Relaxed structures from a DFT study of the solute Mo on the (111) surface of Cu (Fm-3m); unreconstructed, with the A step (close-packed, with a square microfacet), on the vicinal (557) surface with terraces 12.4 Å wide, one Mo per 7.6 Å of step

They can include metastable forms, forms that only their symmetry keeps from distorting, and reference structures, such as a clean host or a free molecule. Many lattices were held, and may come from another functional.

A slab (83 Cu and 1 Mo atoms, net moment 0.3 μB), relaxed in PBEsol with the first 42 atoms held:
84
Lattice="7.5721 0 0 3.786 12.5568 0 0 0 23.7" pbc="T T F"
Cu 3.155 8.561 5.507
Cu 5.679 8.561 5.507
Cu 8.203 8.561 5.507
Cu 4.417 10.718 5.866
Cu 6.941 10.718 5.866
Cu 9.465 10.718 5.866
Cu 1.893 0.317 6.224
Cu 4.417 0.317 6.224
Cu 6.941 0.317 6.224
Cu 3.155 2.473 6.583
Cu 5.679 2.473 6.583
Cu 8.203 2.473 6.583
Cu 1.893 4.63 6.942
Cu 4.417 4.63 6.942
Cu 6.941 4.63 6.942
Cu 3.155 6.786 7.301
Cu 5.679 6.786 7.301
Cu 8.203 6.786 7.301
Cu 4.417 8.942 7.659
Cu 6.941 8.942 7.659
Cu 9.465 8.942 7.659
Cu 5.679 11.098 8.018
Cu 8.203 11.098 8.018
Cu 10.727 11.098 8.018
Cu 0.631 0.698 8.377
Cu 3.155 0.698 8.377
Cu 5.679 0.698 8.377
Cu 1.893 2.854 8.736
Cu 4.417 2.854 8.736
Cu 6.941 2.854 8.736
Cu 3.155 5.01 9.094
Cu 5.679 5.01 9.094
Cu 8.203 5.01 9.094
Cu 4.417 7.166 9.453
Cu 6.941 7.166 9.453
Cu 9.465 7.166 9.453
Cu 3.155 9.322 9.812
Cu 5.679 9.322 9.812
Cu 8.203 9.322 9.812
Cu 4.417 11.479 10.171
Cu 6.941 11.479 10.171
Cu 9.465 11.479 10.171
Cu 1.893 1.074 10.511
Cu 4.418 1.074 10.511
Cu 6.941 1.081 10.501
Cu 3.155 3.235 10.865
Cu 5.68 3.239 10.865
Cu 8.203 3.239 10.865
Cu 1.895 5.403 11.242
Cu 4.415 5.403 11.242
Cu 6.941 5.404 11.244
Cu 3.155 7.546 11.621
Cu 5.678 7.54 11.61
Cu 8.204 7.54 11.61
Cu 4.422 9.703 11.942
Cu 9.46 9.703 11.942
Cu 6.941 9.7 11.953
Cu 5.68 11.856 12.32
Cu 8.202 11.856 12.32
Cu 10.727 11.873 12.3
Cu 0.634 1.465 12.643
Cu 3.155 1.462 12.648
Cu 5.676 1.465 12.643
Cu 6.941 3.629 12.989
Cu 1.893 3.651 12.99
Cu 4.417 3.651 12.99
Cu 3.155 5.806 13.441
Cu 5.693 5.792 13.436
Cu 8.189 5.792 13.436
Cu 4.437 7.92 13.775
Cu 6.941 7.945 13.755
Cu 9.445 7.92 13.775
Mo 3.155 10.093 14.114
Cu 5.696 10.084 14.125
Cu 8.186 10.084 14.125
Cu 6.941 12.237 14.455
Cu 4.434 12.257 14.477
Cu 9.448 12.257 14.477
Cu 1.904 1.822 14.774
Cu 4.406 1.822 14.774
Cu 6.941 1.802 14.78
Cu 5.681 3.907 15.047
Cu 8.201 3.907 15.047
Cu 3.155 3.933 15.06

A slab (83 Cu and 1 Mo atoms), relaxed in PBEsol with the first 42 atoms held:
84
Lattice="7.5721 0 0 3.786 12.5568 0 0 0 23.7" pbc="T T F"
Cu 3.155 8.561 5.507
Cu 5.679 8.561 5.507
Cu 8.203 8.561 5.507
Cu 4.417 10.718 5.866
Cu 6.941 10.718 5.866
Cu 9.465 10.718 5.866
Cu 1.893 0.317 6.224
Cu 4.417 0.317 6.224
Cu 6.941 0.317 6.224
Cu 3.155 2.473 6.583
Cu 5.679 2.473 6.583
Cu 8.203 2.473 6.583
Cu 1.893 4.63 6.942
Cu 4.417 4.63 6.942
Cu 6.941 4.63 6.942
Cu 3.155 6.786 7.301
Cu 5.679 6.786 7.301
Cu 8.203 6.786 7.301
Cu 4.417 8.942 7.659
Cu 6.941 8.942 7.659
Cu 9.465 8.942 7.659
Cu 5.679 11.098 8.018
Cu 8.203 11.098 8.018
Cu 10.727 11.098 8.018
Cu 0.631 0.698 8.377
Cu 3.155 0.698 8.377
Cu 5.679 0.698 8.377
Cu 1.893 2.854 8.736
Cu 4.417 2.854 8.736
Cu 6.941 2.854 8.736
Cu 3.155 5.01 9.094
Cu 5.679 5.01 9.094
Cu 8.203 5.01 9.094
Cu 4.417 7.166 9.453
Cu 6.941 7.166 9.453
Cu 9.465 7.166 9.453
Cu 3.155 9.322 9.812
Cu 5.679 9.322 9.812
Cu 8.203 9.322 9.812
Cu 4.417 11.479 10.171
Cu 6.941 11.479 10.171
Cu 9.465 11.479 10.171
Cu 1.894 1.075 10.508
Cu 4.417 1.075 10.507
Cu 6.94 1.075 10.508
Cu 3.156 3.234 10.86
Cu 5.678 3.234 10.86
Cu 8.203 3.231 10.863
Cu 4.417 5.403 11.239
Cu 1.889 5.4 11.265
Cu 6.945 5.4 11.265
Cu 3.159 7.55 11.611
Cu 5.676 7.55 11.611
Cu 8.203 7.551 11.604
Cu 6.939 9.706 11.95
Cu 9.467 9.706 11.95
Cu 4.417 9.709 11.956
Cu 5.68 11.867 12.305
Cu 8.203 11.854 12.304
Cu 10.726 11.867 12.305
Cu 0.631 1.456 12.648
Cu 3.167 1.458 12.64
Cu 5.667 1.458 12.64
Cu 1.904 3.608 12.989
Cu 6.93 3.608 12.989
Cu 4.417 3.658 12.991
Cu 3.173 5.834 13.442
Cu 5.661 5.834 13.442
Mo 8.203 5.804 13.557
Cu 4.417 7.977 13.763
Cu 6.927 7.99 13.771
Cu 9.479 7.99 13.771
Cu 3.162 10.121 14.088
Cu 5.672 10.121 14.088
Cu 8.203 10.106 14.094
Cu 4.417 12.244 14.45
Cu 6.946 12.233 14.433
Cu 9.46 12.233 14.433
Cu 1.905 1.782 14.779
Cu 4.417 1.823 14.768
Cu 6.929 1.782 14.779
Cu 8.203 3.841 15.13
Cu 3.132 3.941 15.051
Cu 5.702 3.941 15.051

A slab (83 Cu and 1 Mo atoms, net moment 2.9 μB), relaxed in PBEsol with the first 42 atoms held:
84
Lattice="7.5721 0 0 3.786 12.5568 0 0 0 23.7" pbc="T T F"
Cu 3.155 8.561 5.507
Cu 5.679 8.561 5.507
Cu 8.203 8.561 5.507
Cu 4.417 10.718 5.866
Cu 6.941 10.718 5.866
Cu 9.465 10.718 5.866
Cu 1.893 0.317 6.224
Cu 4.417 0.317 6.224
Cu 6.941 0.317 6.224
Cu 3.155 2.473 6.583
Cu 5.679 2.473 6.583
Cu 8.203 2.473 6.583
Cu 1.893 4.63 6.942
Cu 4.417 4.63 6.942
Cu 6.941 4.63 6.942
Cu 3.155 6.786 7.301
Cu 5.679 6.786 7.301
Cu 8.203 6.786 7.301
Cu 4.417 8.942 7.659
Cu 6.941 8.942 7.659
Cu 9.465 8.942 7.659
Cu 5.679 11.098 8.018
Cu 8.203 11.098 8.018
Cu 10.727 11.098 8.018
Cu 0.631 0.698 8.377
Cu 3.155 0.698 8.377
Cu 5.679 0.698 8.377
Cu 1.893 2.854 8.736
Cu 4.417 2.854 8.736
Cu 6.941 2.854 8.736
Cu 3.155 5.01 9.094
Cu 5.679 5.01 9.094
Cu 8.203 5.01 9.094
Cu 4.417 7.166 9.453
Cu 6.941 7.166 9.453
Cu 9.465 7.166 9.453
Cu 3.155 9.322 9.812
Cu 5.679 9.322 9.812
Cu 8.203 9.322 9.812
Cu 4.417 11.479 10.171
Cu 6.941 11.479 10.171
Cu 9.465 11.479 10.171
Cu 1.892 1.078 10.514
Cu 4.417 1.078 10.509
Cu 6.942 1.078 10.514
Cu 3.157 3.236 10.858
Cu 5.677 3.236 10.858
Cu 8.203 3.238 10.859
Cu 1.899 5.405 11.233
Cu 6.935 5.405 11.233
Cu 4.417 5.407 11.255
Cu 3.155 7.54 11.616
Cu 5.679 7.54 11.616
Cu 8.203 7.558 11.59
Cu 4.417 9.704 11.952
Cu 6.94 9.71 11.953
Cu 9.466 9.71 11.953
Cu 5.676 11.873 12.306
Cu 8.203 11.874 12.303
Cu 10.73 11.873 12.306
Cu 3.154 1.473 12.649
Cu 5.68 1.473 12.649
Cu 0.631 1.48 12.656
Cu 4.417 3.646 12.978
Cu 1.894 3.654 12.983
Cu 6.94 3.654 12.983
Cu 8.203 5.842 13.392
Cu 3.15 5.8 13.48
Cu 5.684 5.8 13.48
Cu 4.417 7.954 13.74
Cu 6.941 7.959 13.74
Cu 9.465 7.959 13.74
Cu 3.156 10.094 14.083
Cu 5.678 10.094 14.083
Cu 8.203 10.09 14.083
Cu 4.417 12.231 14.436
Cu 6.939 12.216 14.426
Cu 9.467 12.216 14.426
Cu 1.888 1.805 14.795
Cu 4.417 1.762 14.779
Cu 6.946 1.805 14.795
Cu 3.196 3.875 15.073
Cu 5.638 3.875 15.073
Mo 8.203 4.042 15.169

A slab (84 Cu and 1 Mo atoms, net moment 3.5 μB), relaxed in PBEsol with the first 42 atoms held:
85
Lattice="7.5721 0 0 3.786 12.5568 0 0 0 23.7" pbc="T T F"
Cu 3.155 8.561 5.507
Cu 5.679 8.561 5.507
Cu 8.203 8.561 5.507
Cu 4.417 10.718 5.866
Cu 6.941 10.718 5.866
Cu 9.465 10.718 5.866
Cu 1.893 0.317 6.224
Cu 4.417 0.317 6.224
Cu 6.941 0.317 6.224
Cu 3.155 2.473 6.583
Cu 5.679 2.473 6.583
Cu 8.203 2.473 6.583
Cu 1.893 4.63 6.942
Cu 4.417 4.63 6.942
Cu 6.941 4.63 6.942
Cu 3.155 6.786 7.301
Cu 5.679 6.786 7.301
Cu 8.203 6.786 7.301
Cu 4.417 8.942 7.659
Cu 6.941 8.942 7.659
Cu 9.465 8.942 7.659
Cu 5.679 11.098 8.018
Cu 8.203 11.098 8.018
Cu 10.727 11.098 8.018
Cu 0.631 0.698 8.377
Cu 3.155 0.698 8.377
Cu 5.679 0.698 8.377
Cu 1.893 2.854 8.736
Cu 4.417 2.854 8.736
Cu 6.941 2.854 8.736
Cu 3.155 5.01 9.094
Cu 5.679 5.01 9.094
Cu 8.203 5.01 9.094
Cu 4.417 7.166 9.453
Cu 6.941 7.166 9.453
Cu 9.465 7.166 9.453
Cu 3.155 9.322 9.812
Cu 5.679 9.322 9.812
Cu 8.203 9.322 9.812
Cu 4.417 11.479 10.171
Cu 6.941 11.479 10.171
Cu 9.465 11.479 10.171
Cu 1.891 1.076 10.513
Cu 4.419 1.076 10.513
Cu 6.941 1.077 10.513
Cu 3.155 3.232 10.862
Cu 5.679 3.238 10.866
Cu 8.203 3.238 10.866
Cu 1.901 5.398 11.229
Cu 4.409 5.398 11.229
Cu 6.941 5.404 11.231
Cu 3.155 7.546 11.635
Cu 5.675 7.552 11.594
Cu 8.207 7.552 11.594
Cu 6.941 9.712 11.949
Cu 4.419 9.699 11.966
Cu 9.464 9.699 11.966
Cu 5.678 11.866 12.306
Cu 8.204 11.866 12.306
Cu 10.727 11.864 12.304
Cu 3.155 1.468 12.646
Cu 0.629 1.475 12.652
Cu 5.681 1.475 12.652
Cu 1.895 3.641 12.993
Cu 4.415 3.641 12.993
Cu 6.941 3.651 12.987
Cu 3.155 5.806 13.434
Cu 5.632 5.812 13.383
Cu 8.25 5.812 13.383
Cu 6.941 7.976 13.743
Cu 4.427 7.954 13.788
Cu 9.455 7.954 13.788
Cu 3.155 10.097 14.095
Cu 5.681 10.1 14.099
Cu 8.202 10.1 14.099
Cu 4.417 12.236 14.429
Cu 6.941 12.232 14.431
Cu 9.465 12.236 14.429
Cu 1.892 1.809 14.77
Cu 4.419 1.809 14.77
Cu 6.941 1.819 14.773
Cu 3.155 3.914 15.065
Cu 5.672 3.948 15.089
Cu 8.21 3.948 15.089
Mo 6.941 6.149 15.508

A slab (84 Cu and 1 Mo atoms, net moment 4.2 μB), relaxed in PBEsol with the first 42 atoms held:
85
Lattice="7.5721 0 0 3.786 12.5568 0 0 0 23.7" pbc="T T F"
Cu 3.155 8.561 5.507
Cu 5.679 8.561 5.507
Cu 8.203 8.561 5.507
Cu 4.417 10.718 5.866
Cu 6.941 10.718 5.866
Cu 9.465 10.718 5.866
Cu 1.893 0.317 6.224
Cu 4.417 0.317 6.224
Cu 6.941 0.317 6.224
Cu 3.155 2.473 6.583
Cu 5.679 2.473 6.583
Cu 8.203 2.473 6.583
Cu 1.893 4.63 6.942
Cu 4.417 4.63 6.942
Cu 6.941 4.63 6.942
Cu 3.155 6.786 7.301
Cu 5.679 6.786 7.301
Cu 8.203 6.786 7.301
Cu 4.417 8.942 7.659
Cu 6.941 8.942 7.659
Cu 9.465 8.942 7.659
Cu 5.679 11.098 8.018
Cu 8.203 11.098 8.018
Cu 10.727 11.098 8.018
Cu 0.631 0.698 8.377
Cu 3.155 0.698 8.377
Cu 5.679 0.698 8.377
Cu 1.893 2.854 8.736
Cu 4.417 2.854 8.736
Cu 6.941 2.854 8.736
Cu 3.155 5.01 9.094
Cu 5.679 5.01 9.094
Cu 8.203 5.01 9.094
Cu 4.417 7.166 9.453
Cu 6.941 7.166 9.453
Cu 9.465 7.166 9.453
Cu 3.155 9.322 9.812
Cu 5.679 9.322 9.812
Cu 8.203 9.322 9.812
Cu 4.417 11.479 10.171
Cu 6.941 11.479 10.171
Cu 9.465 11.479 10.171
Cu 1.895 1.081 10.506
Cu 4.417 1.07 10.52
Cu 6.939 1.081 10.506
Cu 3.156 3.233 10.869
Cu 5.678 3.233 10.869
Cu 8.203 3.244 10.862
Cu 1.897 5.404 11.241
Cu 4.417 5.402 11.241
Cu 6.937 5.404 11.241
Cu 3.163 7.548 11.625
Cu 5.671 7.548 11.625
Cu 8.203 7.54 11.61
Cu 4.417 9.707 11.933
Cu 6.949 9.702 11.936
Cu 9.457 9.702 11.936
Cu 5.683 11.871 12.287
Cu 8.203 11.858 12.34
Cu 10.723 11.871 12.287
Cu 0.631 1.476 12.634
Cu 3.153 1.453 12.662
Cu 5.681 1.453 12.662
Cu 4.417 3.643 12.988
Cu 1.895 3.651 12.988
Cu 6.939 3.651 12.988
Cu 3.162 5.813 13.438
Cu 5.673 5.813 13.438
Cu 8.203 5.807 13.43
Cu 6.945 7.946 13.741
Cu 9.461 7.946 13.741
Cu 4.417 7.978 13.803
Cu 3.111 10.081 14.044
Cu 5.723 10.081 14.044
Cu 8.203 10.08 14.101
Cu 4.417 12.274 14.409
Cu 6.924 12.208 14.49
Cu 9.482 12.208 14.49
Cu 1.893 1.807 14.779
Cu 4.417 1.783 14.779
Cu 6.941 1.807 14.779
Cu 3.159 3.902 15.044
Cu 5.675 3.902 15.044
Cu 8.203 3.914 15.045
Mo 4.417 10.452 16.144

A slab (84 Cu and 1 Mo atoms, net moment 4.2 μB), relaxed in PBEsol with the first 42 atoms held:
85
Lattice="7.5721 0 0 3.786 12.5568 0 0 0 23.7" pbc="T T F"
Cu 3.155 8.561 5.507
Cu 5.679 8.561 5.507
Cu 8.203 8.561 5.507
Cu 4.417 10.718 5.866
Cu 6.941 10.718 5.866
Cu 9.465 10.718 5.866
Cu 1.893 0.317 6.224
Cu 4.417 0.317 6.224
Cu 6.941 0.317 6.224
Cu 3.155 2.473 6.583
Cu 5.679 2.473 6.583
Cu 8.203 2.473 6.583
Cu 1.893 4.63 6.942
Cu 4.417 4.63 6.942
Cu 6.941 4.63 6.942
Cu 3.155 6.786 7.301
Cu 5.679 6.786 7.301
Cu 8.203 6.786 7.301
Cu 4.417 8.942 7.659
Cu 6.941 8.942 7.659
Cu 9.465 8.942 7.659
Cu 5.679 11.098 8.018
Cu 8.203 11.098 8.018
Cu 10.727 11.098 8.018
Cu 0.631 0.698 8.377
Cu 3.155 0.698 8.377
Cu 5.679 0.698 8.377
Cu 1.893 2.854 8.736
Cu 4.417 2.854 8.736
Cu 6.941 2.854 8.736
Cu 3.155 5.01 9.094
Cu 5.679 5.01 9.094
Cu 8.203 5.01 9.094
Cu 4.417 7.166 9.453
Cu 6.941 7.166 9.453
Cu 9.465 7.166 9.453
Cu 3.155 9.322 9.812
Cu 5.679 9.322 9.812
Cu 8.203 9.322 9.812
Cu 4.417 11.479 10.171
Cu 6.941 11.479 10.171
Cu 9.465 11.479 10.171
Cu 1.893 1.073 10.514
Cu 4.418 1.078 10.51
Cu 6.941 1.078 10.51
Cu 3.154 3.238 10.865
Cu 5.679 3.234 10.868
Cu 8.204 3.238 10.865
Cu 1.893 5.408 11.246
Cu 4.419 5.404 11.242
Cu 6.939 5.404 11.242
Cu 3.164 7.544 11.602
Cu 5.679 7.546 11.643
Cu 8.194 7.544 11.602
Cu 4.422 9.699 11.946
Cu 6.936 9.699 11.946
Cu 9.465 9.709 11.923
Cu 5.679 11.855 12.314
Cu 8.205 11.87 12.299
Cu 10.725 11.87 12.299
Cu 0.63 1.464 12.648
Cu 3.156 1.464 12.648
Cu 5.679 1.453 12.658
Cu 1.893 3.647 12.985
Cu 4.419 3.648 12.986
Cu 6.939 3.648 12.986
Cu 3.161 5.802 13.44
Cu 5.679 5.816 13.445
Cu 8.197 5.802 13.44
Cu 9.465 7.922 13.698
Cu 4.401 7.96 13.797
Cu 6.957 7.96 13.797
Cu 3.195 10.12 14.059
Cu 5.679 10.094 14.101
Cu 8.163 10.12 14.059
Cu 4.419 12.237 14.44
Cu 6.939 12.237 14.44
Cu 9.465 12.193 14.487
Cu 1.893 1.798 14.772
Cu 4.422 1.791 14.775
Cu 6.936 1.791 14.775
Cu 3.157 3.896 15.044
Cu 5.679 3.902 15.043
Cu 8.201 3.896 15.044
Mo 9.465 9.076 15.921
